Relaxed structures: La9Ga4

Films of La9Ga4 with (101) faces were cut to different thicknesses. Each has the bulk's composition, and bare surfaces. The in-plane lattice was held at the bulk's, and all atoms relaxed.

The (101) surface of La9Ga4 (I4/m), 4.7 Å film, relaxed in r2SCAN:
13
Lattice="9.1572 -0.0095 0 -0.7279 9.1282 0 0 0 16.6846" pbc="T T F"
La 1.648 2.826 6.445
La -0.479 7.218 6.822
La 5.612 4.624 6.857
La 3.331 7.803 7.496
Ga 4.435 1.976 8.033
Ga 8.558 4.347 8.072
La 7.719 1.32 8.342
Ga 6.152 7.421 8.612
Ga 1.846 0.674 8.652
La 2.222 3.975 9.189
La -0.059 7.153 9.828
La 6.032 4.56 9.863
La 3.905 8.951 10.24

The (101) surface of La9Ga4 (I4/m), 4.7 Å film, relaxed in PBEsol:
13
Lattice="8.9919 0.0002 0 -0.7052 8.9642 0 0 0 16.6846" pbc="T T F"
La 1.598 2.927 6.507
La 5.446 4.567 6.869
La -0.246 7.086 6.919
La 3.263 7.56 7.441
Ga 4.314 1.937 8.124
Ga 8.359 4.299 8.205
La 7.581 1.304 8.342
Ga 6.098 7.274 8.479
Ga 1.857 0.671 8.561
La 2.202 4.013 9.244
La 5.711 4.487 9.766
La 0.019 7.006 9.815
La 3.867 8.645 10.178

The (101) surface of La9Ga4 (I4/m), 14.0 Å film, relaxed in r2SCAN:
39
Lattice="9.1572 -0.0095 0 -0.7279 9.1282 0 0 0 25.9964" pbc="T T F"
La 6.07 4.845 6.535
La 1.718 2.06 6.67
La -0.497 7.346 7.12
Ga 4.64 2.348 7.431
La 3.144 8.198 7.655
La 7.526 1.196 7.84
Ga 8.796 4.172 7.854
Ga 5.896 7.279 8.674
La 2.611 4.458 8.782
Ga 1.259 0.446 9.204
La 6.267 4.359 9.743
La -0.101 6.658 9.987
La 4.27 1.023 10.2
La 0.407 2.838 10.943
La 6.907 8.643 11.406
La 4.217 6.43 11.455
Ga 3.41 3.46 11.926
La 2.283 0.172 12.526
Ga 7.332 5.538 12.503
La 6.281 2.649 12.998
La 1.122 5.136 13.47
Ga 4.502 8.889 13.493
Ga -0.006 1.848 14.071
La 7.617 7.996 14.541
La 4.927 5.784 14.591
La 2.998 2.47 15.054
La 8.291 4.275 15.797
La 2.778 7.778 16.009
La 6.295 0.94 16.253
Ga 2.146 4.862 16.792
La 0.793 0.85 17.214
Ga 5.938 7.148 17.322
Ga 3.766 1.126 18.143
La 5.036 4.102 18.157
La -0.467 6.238 18.341
Ga 7.922 2.951 18.566
La 3.174 7.09 18.876
La 1.686 3.248 19.327
La 6.492 0.454 19.462

The (101) surface of La9Ga4 (I4/m), 14.0 Å film, relaxed in PBEsol:
39
Lattice="8.9919 0.0002 0 -0.7052 8.9642 0 0 0 25.9964" pbc="T T F"
La 1.639 1.998 6.774
La 5.835 4.864 6.753
La 8.415 7.275 7.237
Ga 4.528 2.249 7.551
La 3.053 7.997 7.787
Ga 8.584 4.171 7.943
La 7.431 1.244 7.999
La 2.516 4.265 8.872
Ga 5.802 7.274 8.86
Ga 1.254 0.502 9.34
La 6.041 4.317 9.818
La -0.039 6.563 10.065
La 4.267 0.93 10.294
La 0.353 2.89 11.029
La 4.05 6.355 11.437
La 6.896 8.531 11.527
Ga 3.359 3.383 11.934
La 2.234 0.175 12.547
Ga 7.188 5.458 12.491
La 6.17 2.608 12.998
La 1.115 5.041 13.449
Ga 4.447 8.723 13.505
Ga -0.01 1.833 14.062
La 4.739 5.651 14.47
La 7.586 7.826 14.56
La 2.996 2.326 14.968
La 8.074 4.286 15.702
La 2.683 7.618 15.931
La 6.299 0.9 16.178
Ga 2.095 4.715 16.657
La 0.833 0.952 17.124
Ga 5.834 6.907 17.136
La 4.909 3.973 17.998
Ga 3.757 1.046 18.054
La -0.41 6.184 18.209
Ga 7.813 2.968 18.445
La 3.22 6.907 18.759
La 6.506 0.353 19.244
La 1.71 3.218 19.223
